Relaxed structures from a DFT study of interstitial N at the 1/2⟨110⟩ edge dislocation in Ir (Fm-3m)

They can include metastable forms and reference structures, such as a clean host or a free molecule. Learned potentials proposed many of the starting structures, and made any amorphous part.

The host after the guest has left (Ir744), relaxed in PBEsol with the first 502 atoms held:
744
Lattice="42.242 0 0 0.0701 26.5451 2.3458 0 0 9.383" pbc="T T T"
Ir 19.674 1.133 0.743
Ir 2.668 1.22 0.73
Ir 16.853 1.278 0.72
Ir 5.489 1.352 0.706
Ir 8.315 1.439 0.677
Ir 11.181 1.449 0.669
Ir 14.026 1.4 0.69
Ir 28.224 7.383 0.734
Ir 30.926 7.353 0.733
Ir 33.63 7.372 0.733
Ir 36.332 7.435 0.734
Ir 25.526 7.457 0.736
Ir 39.026 7.532 0.736
Ir 22.84 7.565 0.741
Ir 41.702 7.654 0.747
Ir 39.303 0.955 0.769
Ir 42.103 1.085 0.75
Ir 20.177 7.7 0.76
Ir 2.107 7.796 0.775
Ir 17.555 7.863 0.803
Ir 4.707 7.96 0.83
Ir 7.276 8.044 0.896
Ir 9.841 8.022 0.949
Ir 12.414 8.031 0.931
Ir 14.977 8.009 0.867
Ir 6.8 3.602 1.431
Ir 9.733 3.622 1.377
Ir 12.665 3.618 1.392
Ir 37.836 3.08 1.538
Ir 21.181 3.238 1.515
Ir 40.616 3.198 1.523
Ir 1.162 3.329 1.503
Ir 18.383 3.382 1.49
Ir 3.962 3.468 1.474
Ir 15.565 3.534 1.456
Ir 26.924 9.634 1.507
Ir 29.598 9.582 1.502
Ir 32.273 9.576 1.502
Ir 34.949 9.616 1.505
Ir 24.257 9.728 1.515
Ir 37.622 9.698 1.511
Ir 40.283 9.813 1.522
Ir 0.686 9.95 1.541
Ir 21.604 9.854 1.529
Ir 40.096 16.521 1.542
Ir 18.97 10.005 1.554
Ir 3.313 10.1 1.57
Ir 5.931 10.223 1.606
Ir 13.737 10.248 1.623
Ir 16.351 10.158 1.589
Ir 8.541 10.271 1.633
Ir 11.137 10.272 1.638
Ir 0.492 16.664 1.564
Ir 19.172 16.71 1.567
Ir 3.149 16.787 1.577
Ir 16.514 16.827 1.579
Ir 5.818 16.881 1.584
Ir 8.494 16.936 1.588
Ir 11.169 16.945 1.59
Ir 13.844 16.908 1.586
Ir 8.284 5.759 2.011
Ir 11.192 5.761 1.983
Ir 14.15 5.728 2.069
Ir 17.116 5.632 2.23
Ir 5.264 5.703 2.182
Ir 36.393 5.227 2.308
Ir 39.138 5.327 2.3
Ir 22.684 5.359 2.296
Ir 41.892 5.447 2.288
Ir 19.923 5.49 2.277
Ir 2.424 5.579 2.26
Ir 33.597 11.81 2.27
Ir 25.635 11.898 2.285
Ir 36.253 11.873 2.282
Ir 22.99 12.017 2.301
Ir 38.904 11.98 2.296
Ir 41.544 12.115 2.315
Ir 20.355 12.164 2.323
Ir 1.937 12.261 2.339
Ir 41.312 18.822 2.337
Ir 40.864 25.39 2.347
Ir 1.424 25.523 2.329
Ir 4.221 25.648 2.309
Ir 18.241 25.573 2.321
Ir 7.017 25.749 2.291
Ir 15.44 25.696 2.301
Ir 9.823 25.798 2.282
Ir 12.638 25.779 2.285
Ir 17.726 12.317 2.352
Ir 4.569 12.395 2.368
Ir 15.094 12.433 2.383
Ir 7.204 12.476 2.398
Ir 9.835 12.503 2.415
Ir 12.462 12.49 2.409
Ir 1.739 18.95 2.353
Ir 17.926 18.993 2.353
Ir 4.428 19.056 2.357
Ir 7.128 19.131 2.358
Ir 15.235 19.091 2.356
Ir 9.832 19.166 2.358
Ir 12.534 19.152 2.358
Ir 6.901 1.404 3.036
Ir 12.611 1.437 3.022
Ir 9.741 1.451 3.015
Ir 40.702 1.019 3.105
Ir 1.263 1.153 3.086
Ir 18.266 1.205 3.077
Ir 4.078 1.289 3.065
Ir 15.44 1.345 3.052
Ir 26.874 7.415 3.08
Ir 29.575 7.362 3.079
Ir 32.278 7.357 3.079
Ir 34.981 7.399 3.079
Ir 24.181 7.507 3.083
Ir 37.68 7.48 3.08
Ir 21.505 7.63 3.094
Ir 40.367 7.59 3.086
Ir 0.788 7.722 3.104
Ir 18.86 7.777 3.123
Ir 3.413 7.877 3.145
Ir 37.529 14.145 3.074
Ir 21.742 14.33 3.109
Ir 40.161 14.284 3.102
Ir 0.554 14.429 3.126
Ir 19.109 14.479 3.132
Ir 3.196 14.561 3.144
Ir 16.465 14.604 3.149
Ir 0.226 21.094 3.146
Ir 2.979 21.211 3.135
Ir 5.723 21.307 3.128
Ir 13.938 21.339 3.125
Ir 16.682 21.254 3.132
Ir 8.463 21.368 3.123
Ir 11.2 21.38 3.123
Ir 16.264 7.949 3.179
Ir 5.994 8.019 3.209
Ir 13.695 8.034 3.247
Ir 5.849 14.661 3.157
Ir 8.505 14.715 3.168
Ir 11.159 14.723 3.171
Ir 13.813 14.687 3.163
Ir 8.557 8.041 3.273
Ir 11.129 8.018 3.297
Ir 8.262 3.624 3.741
Ir 11.193 3.619 3.722
Ir 19.783 3.308 3.849
Ir 2.56 3.398 3.836
Ir 5.374 3.54 3.803
Ir 16.979 3.456 3.82
Ir 14.134 3.597 3.773
Ir 28.261 9.602 3.85
Ir 30.936 9.573 3.847
Ir 33.611 9.59 3.849
Ir 39.225 3.137 3.877
Ir 42.009 3.262 3.859
Ir 25.59 9.676 3.856
Ir 36.286 9.652 3.853
Ir 22.928 9.787 3.867
Ir 38.954 9.752 3.861
Ir 20.285 9.927 3.886
Ir 41.608 9.879 3.876
Ir 2.001 10.024 3.9
Ir 17.659 10.085 3.916
Ir 4.623 10.17 3.934
Ir 38.783 16.446 3.872
Ir 41.413 16.594 3.9
Ir 1.818 16.728 3.917
Ir 4.482 16.838 3.927
Ir 17.845 16.773 3.92
Ir 7.156 16.914 3.933
Ir 9.832 16.946 3.935
Ir 12.507 16.933 3.934
Ir 15.18 16.873 3.929
Ir 40.962 23.214 3.93
Ir 1.507 23.342 3.911
Ir 18.154 23.39 3.906
Ir 4.286 23.459 3.897
Ir 7.058 23.548 3.886
Ir 15.374 23.501 3.892
Ir 9.83 23.593 3.882
Ir 12.601 23.575 3.884
Ir 15.043 10.213 3.953
Ir 7.238 10.257 3.968
Ir 9.84 10.274 3.984
Ir 12.435 10.265 3.979
Ir 9.744 5.763 4.33
Ir 6.777 5.737 4.43
Ir 12.648 5.752 4.35
Ir 15.676 5.691 4.517
Ir 24.061 5.301 4.647
Ir 37.765 5.274 4.65
Ir 21.305 5.423 4.634
Ir 40.514 5.385 4.641
Ir 1.031 5.513 4.623
Ir 3.833 5.646 4.58
Ir 18.526 5.561 4.604
Ir 32.269 11.797 4.612
Ir 34.925 11.836 4.621
Ir 37.58 11.921 4.634
Ir 24.311 11.953 4.638
Ir 5.619 25.703 4.646
Ir 14.04 25.745 4.637
Ir 8.418 25.781 4.63
Ir 11.232 25.798 4.628
Ir 35.022 5.188 4.657
Ir 40.225 12.045 4.651
Ir 21.671 12.089 4.657
Ir 0.62 12.187 4.672
Ir 19.04 12.241 4.683
Ir 3.253 12.332 4.699
Ir 5.886 12.443 4.729
Ir 16.41 12.382 4.713
Ir 13.778 12.468 4.744
Ir 39.99 18.75 4.668
Ir 0.401 18.888 4.692
Ir 3.081 19.006 4.701
Ir 16.582 19.046 4.701
Ir 5.777 19.098 4.703
Ir 13.885 19.127 4.703
Ir 8.48 19.154 4.704
Ir 11.183 19.165 4.704
Ir 42.266 25.457 4.684
Ir 2.823 25.587 4.665
Ir 16.84 25.638 4.656
Ir 8.52 12.495 4.755
Ir 11.148 12.501 4.761
Ir 19.675 1.132 5.434
Ir 42.103 1.085 5.442
Ir 2.668 1.22 5.422
Ir 16.853 1.279 5.411
Ir 5.489 1.353 5.398
Ir 8.315 1.439 5.369
Ir 11.181 1.449 5.36
Ir 14.027 1.4 5.381
Ir 28.224 7.383 5.425
Ir 30.926 7.353 5.424
Ir 33.63 7.372 5.425
Ir 36.332 7.435 5.425
Ir 25.526 7.457 5.427
Ir 39.026 7.532 5.428
Ir 22.84 7.565 5.433
Ir 41.702 7.653 5.439
Ir 38.845 14.211 5.434
Ir 39.303 0.955 5.46
Ir 20.177 7.7 5.451
Ir 2.107 7.796 5.467
Ir 17.555 7.863 5.494
Ir 4.706 7.96 5.521
Ir 20.427 14.406 5.467
Ir 41.478 14.357 5.46
Ir 1.874 14.498 5.481
Ir 17.789 14.546 5.487
Ir 4.521 14.617 5.497
Ir 7.177 14.694 5.509
Ir 9.832 14.725 5.517
Ir 12.485 14.711 5.514
Ir 15.139 14.652 5.502
Ir 41.089 21.03 5.501
Ir 1.604 21.155 5.486
Ir 18.057 21.2 5.483
Ir 4.352 21.263 5.477
Ir 7.094 21.343 5.471
Ir 15.309 21.3 5.474
Ir 9.832 21.38 5.468
Ir 12.568 21.366 5.469
Ir 7.276 8.044 5.588
Ir 9.841 8.022 5.641
Ir 12.414 8.031 5.622
Ir 14.977 8.009 5.559
Ir 15.564 3.534 6.148
Ir 6.8 3.602 6.122
Ir 9.733 3.622 6.068
Ir 12.665 3.618 6.084
Ir 37.836 3.08 6.229
Ir 21.181 3.238 6.207
Ir 40.616 3.198 6.214
Ir 1.162 3.329 6.194
Ir 18.384 3.381 6.181
Ir 3.962 3.468 6.166
Ir 26.924 9.634 6.198
Ir 29.598 9.582 6.194
Ir 32.273 9.576 6.193
Ir 34.949 9.616 6.197
Ir 24.257 9.728 6.206
Ir 37.622 9.698 6.203
Ir 40.283 9.813 6.213
Ir 0.686 9.95 6.232
Ir 21.604 9.854 6.221
Ir 18.97 10.005 6.245
Ir 40.096 16.521 6.234
Ir 2.897 23.403 6.249
Ir 16.763 23.449 6.244
Ir 5.673 23.508 6.236
Ir 13.988 23.544 6.232
Ir 8.444 23.577 6.229
Ir 11.215 23.592 6.228
Ir 3.313 10.1 6.262
Ir 5.931 10.223 6.298
Ir 13.737 10.248 6.314
Ir 16.351 10.158 6.28
Ir 8.541 10.271 6.324
Ir 11.137 10.272 6.33
Ir 0.492 16.664 6.256
Ir 19.172 16.71 6.259
Ir 3.149 16.787 6.269
Ir 16.514 16.827 6.271
Ir 5.818 16.881 6.276
Ir 8.494 16.936 6.28
Ir 11.169 16.945 6.281
Ir 13.844 16.908 6.277
Ir 0.115 23.28 6.266
Ir 8.284 5.759 6.702
Ir 11.192 5.761 6.675
Ir 14.15 5.728 6.76
Ir 17.116 5.632 6.922
Ir 5.264 5.703 6.873
Ir 36.393 5.227 7
Ir 39.138 5.327 6.992
Ir 22.684 5.359 6.987
Ir 41.892 5.447 6.98
Ir 19.923 5.49 6.968
Ir 2.424 5.579 6.952
Ir 33.597 11.81 6.962
Ir 25.635 11.898 6.976
Ir 36.253 11.873 6.973
Ir 22.99 12.017 6.993
Ir 38.904 11.98 6.988
Ir 41.544 12.115 7.006
Ir 20.355 12.164 7.015
Ir 1.936 12.261 7.031
Ir 17.726 12.317 7.043
Ir 41.312 18.822 7.029
Ir 1.739 18.95 7.044
Ir 17.926 18.993 7.044
Ir 4.428 19.056 7.048
Ir 7.128 19.131 7.049
Ir 15.235 19.091 7.048
Ir 9.832 19.166 7.05
Ir 12.534 19.152 7.049
Ir 40.864 25.39 7.039
Ir 1.424 25.523 7.02
Ir 4.221 25.648 7.001
Ir 18.241 25.573 7.013
Ir 7.017 25.749 6.983
Ir 15.441 25.696 6.992
Ir 9.823 25.798 6.973
Ir 12.638 25.779 6.977
Ir 4.569 12.395 7.059
Ir 15.094 12.433 7.075
Ir 7.204 12.476 7.089
Ir 9.835 12.503 7.106
Ir 12.462 12.49 7.101
Ir 15.44 1.345 7.743
Ir 6.901 1.405 7.728
Ir 12.611 1.437 7.714
Ir 9.741 1.451 7.706
Ir 40.702 1.019 7.797
Ir 1.264 1.153 7.778
Ir 18.266 1.205 7.769
Ir 4.078 1.289 7.756
Ir 26.874 7.415 7.772
Ir 29.575 7.362 7.77
Ir 32.278 7.357 7.77
Ir 34.981 7.399 7.771
Ir 24.181 7.507 7.775
Ir 37.68 7.48 7.772
Ir 21.505 7.63 7.786
Ir 40.367 7.59 7.777
Ir 0.788 7.722 7.796
Ir 18.86 7.777 7.815
Ir 3.413 7.877 7.837
Ir 37.529 14.145 7.766
Ir 21.742 14.33 7.801
Ir 40.161 14.284 7.794
Ir 0.554 14.429 7.817
Ir 19.109 14.479 7.824
Ir 3.196 14.561 7.835
Ir 16.465 14.604 7.841
Ir 5.849 14.661 7.849
Ir 0.226 21.094 7.838
Ir 2.979 21.211 7.827
Ir 5.723 21.307 7.819
Ir 13.938 21.339 7.817
Ir 16.682 21.254 7.824
Ir 8.463 21.368 7.815
Ir 11.2 21.38 7.814
Ir 16.264 7.949 7.87
Ir 5.994 8.019 7.9
Ir 13.695 8.034 7.938
Ir 8.505 14.715 7.86
Ir 11.159 14.723 7.863
Ir 13.813 14.687 7.855
Ir 8.558 8.041 7.964
Ir 11.129 8.018 7.988
Ir 8.262 3.625 8.433
Ir 11.194 3.619 8.413
Ir 19.783 3.308 8.541
Ir 2.56 3.398 8.527
Ir 5.374 3.54 8.494
Ir 16.979 3.456 8.511
Ir 14.134 3.597 8.465
Ir 28.261 9.602 8.542
Ir 30.935 9.573 8.539
Ir 33.611 9.59 8.54
Ir 25.59 9.676 8.547
Ir 36.286 9.652 8.545
Ir 39.225 3.137 8.568
Ir 42.009 3.262 8.551
Ir 22.928 9.787 8.558
Ir 38.954 9.752 8.553
Ir 20.285 9.927 8.577
Ir 41.608 9.879 8.567
Ir 2.001 10.024 8.591
Ir 17.659 10.085 8.608
Ir 4.623 10.17 8.625
Ir 15.043 10.213 8.644
Ir 38.783 16.446 8.564
Ir 41.413 16.594 8.592
Ir 1.818 16.728 8.609
Ir 4.482 16.838 8.619
Ir 17.845 16.773 8.612
Ir 7.156 16.914 8.624
Ir 9.832 16.946 8.627
Ir 12.507 16.933 8.625
Ir 15.18 16.873 8.62
Ir 40.962 23.214 8.622
Ir 1.507 23.342 8.603
Ir 18.154 23.39 8.598
Ir 4.286 23.459 8.588
Ir 7.058 23.548 8.577
Ir 15.374 23.501 8.583
Ir 9.83 23.593 8.574
Ir 12.601 23.575 8.575
Ir 7.238 10.257 8.659
Ir 9.84 10.274 8.675
Ir 12.435 10.265 8.671
Ir 9.744 5.764 9.022
Ir 12.648 5.752 9.041
Ir 6.776 5.737 9.122
Ir 15.676 5.691 9.209
Ir 35.022 5.188 9.348
Ir 24.061 5.301 9.339
Ir 37.765 5.274 9.342
Ir 21.305 5.423 9.326
Ir 40.515 5.385 9.332
Ir 1.031 5.513 9.315
Ir 3.833 5.646 9.271
Ir 18.526 5.561 9.295
Ir 32.269 11.797 9.303
Ir 34.925 11.836 9.313
Ir 37.58 11.921 9.326
Ir 24.311 11.953 9.33
Ir 40.225 12.045 9.342
Ir 21.671 12.089 9.349
Ir 16.84 25.638 9.348
Ir 5.619 25.703 9.337
Ir 14.04 25.745 9.329
Ir 8.418 25.781 9.322
Ir 11.232 25.798 9.319
Ir 0.62 12.187 9.363
Ir 19.04 12.241 9.374
Ir 3.253 12.332 9.39
Ir 5.886 12.443 9.421
Ir 16.41 12.382 9.404
Ir 8.52 12.495 9.446
Ir 13.777 12.468 9.436
Ir 39.99 18.75 9.36
Ir 0.401 18.888 9.384
Ir 3.081 19.006 9.393
Ir 16.582 19.046 9.392
Ir 5.777 19.098 9.395
Ir 13.885 19.127 9.395
Ir 8.48 19.154 9.395
Ir 11.183 19.165 9.395
Ir 42.266 25.457 9.375
Ir 2.823 25.587 9.356
Ir 11.148 12.501 9.452
Ir 38.845 14.211 10.126
Ir 20.427 14.406 10.159
Ir 41.478 14.357 10.152
Ir 1.874 14.498 10.172
Ir 17.789 14.546 10.179
Ir 4.521 14.617 10.188
Ir 7.177 14.694 10.201
Ir 9.832 14.725 10.209
Ir 12.485 14.711 10.206
Ir 15.139 14.652 10.194
Ir 41.089 21.03 10.192
Ir 1.604 21.155 10.178
Ir 18.057 21.2 10.175
Ir 4.352 21.263 10.168
Ir 7.094 21.343 10.162
Ir 15.309 21.3 10.166
Ir 9.832 21.38 10.16
Ir 12.568 21.366 10.161
Ir 2.897 23.403 10.941
Ir 16.763 23.449 10.936
Ir 5.673 23.508 10.928
Ir 13.988 23.544 10.924
Ir 8.444 23.577 10.92
Ir 11.215 23.592 10.92
Ir 0.115 23.28 10.957
Ir 30.897 0.718 0.809
Ir 33.708 0.748 0.804
Ir 28.086 0.761 0.802
Ir 36.507 0.835 0.788
Ir 25.286 0.861 0.784
Ir 22.483 0.992 0.763
Ir 26.748 3.002 1.547
Ir 35.063 2.984 1.549
Ir 23.969 3.109 1.533
Ir 32.251 16.246 1.454
Ir 27.051 16.293 1.479
Ir 29.657 16.251 1.456
Ir 34.857 16.272 1.474
Ir 24.436 16.409 1.515
Ir 37.473 16.373 1.509
Ir 21.813 16.567 1.547
Ir 29.52 2.936 1.554
Ir 32.291 2.93 1.554
Ir 30.959 18.503 2.139
Ir 25.825 18.547 2.248
Ir 28.391 18.483 2.18
Ir 33.528 18.473 2.175
Ir 36.093 18.518 2.24
Ir 30.916 5.138 2.314
Ir 25.435 5.249 2.306
Ir 28.178 5.17 2.312
Ir 33.652 5.159 2.313
Ir 28.289 11.823 2.272
Ir 30.942 11.795 2.265
Ir 23.236 18.715 2.306
Ir 38.679 18.672 2.301
Ir 20.598 18.867 2.339
Ir 21.047 25.435 2.341
Ir 29.523 25.074 2.417
Ir 32.396 25.07 2.419
Ir 35.23 25.132 2.395
Ir 26.69 25.154 2.39
Ir 23.863 25.291 2.363
Ir 38.052 25.255 2.368
Ir 29.635 14.024 3.025
Ir 32.262 14.018 3.023
Ir 27.004 14.073 3.048
Ir 34.894 14.053 3.044
Ir 26.685 0.805 3.139
Ir 35.109 0.785 3.143
Ir 23.885 0.925 3.119
Ir 37.904 0.892 3.124
Ir 21.08 1.062 3.099
Ir 24.371 14.18 3.08
Ir 19.434 21.14 3.143
Ir 29.49 0.731 3.153
Ir 32.304 0.725 3.154
Ir 36.878 20.835 3.233
Ir 25.016 20.866 3.22
Ir 22.2 21.006 3.165
Ir 39.701 20.964 3.169
Ir 28.011 20.78 3.394
Ir 33.88 20.766 3.404
Ir 30.951 20.758 3.454
Ir 30.954 16.246 3.799
Ir 25.744 16.341 3.842
Ir 28.356 16.264 3.81
Ir 33.552 16.252 3.807
Ir 36.164 16.313 3.837
Ir 30.906 2.925 3.9
Ir 28.134 2.963 3.897
Ir 33.677 2.951 3.899
Ir 36.448 3.028 3.89
Ir 25.359 3.052 3.886
Ir 22.576 3.172 3.871
Ir 23.126 16.488 3.878
Ir 20.495 16.642 3.904
Ir 20.943 23.259 3.925
Ir 35.338 22.938 3.995
Ir 26.568 22.962 3.987
Ir 23.743 23.114 3.952
Ir 38.165 23.076 3.957
Ir 29.484 22.898 4.052
Ir 32.42 22.894 4.055
Ir 29.673 18.495 4.498
Ir 32.245 18.49 4.494
Ir 29.616 11.803 4.613
Ir 26.962 11.855 4.624
Ir 27.11 18.497 4.559
Ir 34.809 18.48 4.553
Ir 24.536 18.627 4.625
Ir 37.382 18.587 4.618
Ir 29.547 5.147 4.659
Ir 32.284 5.142 4.66
Ir 26.807 5.205 4.655
Ir 21.922 18.795 4.672
Ir 19.265 18.933 4.693
Ir 25.277 25.218 4.721
Ir 36.642 25.189 4.725
Ir 39.46 25.323 4.703
Ir 22.454 25.363 4.697
Ir 19.643 25.504 4.677
Ir 28.104 25.104 4.752
Ir 30.959 25.067 4.768
Ir 33.816 25.09 4.755
Ir 28.32 14.042 5.38
Ir 30.949 14.017 5.367
Ir 33.577 14.029 5.377
Ir 25.687 14.119 5.41
Ir 36.212 14.091 5.404
Ir 23.057 14.253 5.441
Ir 30.897 0.718 5.501
Ir 33.708 0.748 5.496
Ir 28.087 0.761 5.493
Ir 36.507 0.835 5.479
Ir 25.286 0.861 5.475
Ir 22.483 0.992 5.455
Ir 23.601 20.935 5.532
Ir 38.297 20.897 5.538
Ir 20.814 21.075 5.497
Ir 26.479 20.814 5.64
Ir 35.398 20.793 5.66
Ir 29.502 20.763 5.789
Ir 32.402 20.756 5.792
Ir 32.251 16.246 6.146
Ir 29.657 16.251 6.147
Ir 29.52 2.936 6.245
Ir 32.291 2.93 6.246
Ir 26.747 3.002 6.238
Ir 35.063 2.984 6.241
Ir 23.969 3.109 6.225
Ir 27.051 16.293 6.17
Ir 34.857 16.272 6.166
Ir 24.436 16.409 6.206
Ir 37.473 16.373 6.2
Ir 21.813 16.567 6.238
Ir 25.149 23.038 6.314
Ir 36.759 23.006 6.319
Ir 39.565 23.146 6.288
Ir 22.342 23.187 6.283
Ir 19.548 23.326 6.261
Ir 28.009 22.909 6.366
Ir 30.955 22.898 6.407
Ir 33.891 22.899 6.374
Ir 30.959 18.502 6.83
Ir 25.825 18.547 6.939
Ir 28.391 18.483 6.871
Ir 33.528 18.473 6.866
Ir 36.093 18.518 6.932
Ir 30.916 5.138 7.006
Ir 25.435 5.249 6.997
Ir 28.178 5.17 7.003
Ir 33.652 5.159 7.004
Ir 28.289 11.823 6.963
Ir 30.942 11.795 6.957
Ir 23.236 18.715 6.998
Ir 38.679 18.672 6.992
Ir 20.598 18.867 7.031
Ir 21.048 25.434 7.032
Ir 29.524 25.074 7.108
Ir 32.396 25.07 7.111
Ir 35.23 25.132 7.086
Ir 26.69 25.154 7.081
Ir 23.863 25.291 7.055
Ir 38.053 25.255 7.059
Ir 29.635 14.024 7.716
Ir 32.262 14.018 7.715
Ir 27.004 14.073 7.74
Ir 34.894 14.053 7.735
Ir 29.49 0.731 7.844
Ir 32.305 0.725 7.846
Ir 26.686 0.805 7.831
Ir 35.109 0.785 7.834
Ir 23.885 0.925 7.811
Ir 37.904 0.892 7.815
Ir 21.08 1.062 7.79
Ir 24.372 14.18 7.771
Ir 19.434 21.14 7.835
Ir 36.879 20.835 7.924
Ir 25.015 20.866 7.912
Ir 22.2 21.006 7.856
Ir 39.701 20.964 7.861
Ir 28.012 20.78 8.087
Ir 30.952 20.757 8.145
Ir 33.878 20.766 8.096
Ir 30.954 16.247 8.49
Ir 25.744 16.341 8.534
Ir 28.356 16.264 8.502
Ir 33.552 16.251 8.499
Ir 36.164 16.313 8.528
Ir 30.906 2.925 8.591
Ir 28.134 2.963 8.589
Ir 33.677 2.951 8.59
Ir 36.449 3.028 8.581
Ir 25.359 3.052 8.578
Ir 22.576 3.172 8.562
Ir 23.126 16.488 8.569
Ir 20.495 16.642 8.595
Ir 23.743 23.114 8.643
Ir 38.165 23.076 8.648
Ir 20.943 23.259 8.617
Ir 29.485 22.898 8.744
Ir 32.419 22.895 8.747
Ir 35.339 22.937 8.686
Ir 26.569 22.962 8.679
Ir 29.673 18.496 9.189
Ir 32.245 18.49 9.186
Ir 34.809 18.48 9.244
Ir 26.807 5.205 9.347
Ir 29.615 11.803 9.304
Ir 26.961 11.855 9.315
Ir 27.11 18.497 9.251
Ir 24.536 18.627 9.316
Ir 37.381 18.587 9.31
Ir 29.547 5.147 9.351
Ir 32.283 5.142 9.351
Ir 21.922 18.795 9.363
Ir 19.265 18.934 9.385
Ir 28.105 25.104 9.443
Ir 33.817 25.09 9.446
Ir 25.277 25.218 9.412
Ir 36.641 25.189 9.417
Ir 39.46 25.323 9.394
Ir 22.454 25.363 9.389
Ir 19.643 25.504 9.368
Ir 30.959 25.067 9.459
Ir 28.32 14.043 10.071
Ir 30.949 14.017 10.058
Ir 33.577 14.029 10.068
Ir 25.687 14.119 10.101
Ir 36.212 14.091 10.096
Ir 23.057 14.253 10.132
Ir 23.601 20.935 10.223
Ir 38.297 20.897 10.229
Ir 20.814 21.075 10.189
Ir 26.478 20.813 10.331
Ir 35.398 20.793 10.351
Ir 29.502 20.763 10.481
Ir 32.402 20.756 10.484
Ir 25.149 23.038 11.005
Ir 36.759 23.005 11.011
Ir 39.565 23.146 10.979
Ir 22.342 23.187 10.974
Ir 19.548 23.326 10.952
Ir 28.009 22.909 11.057
Ir 30.956 22.899 11.099
Ir 33.891 22.899 11.065
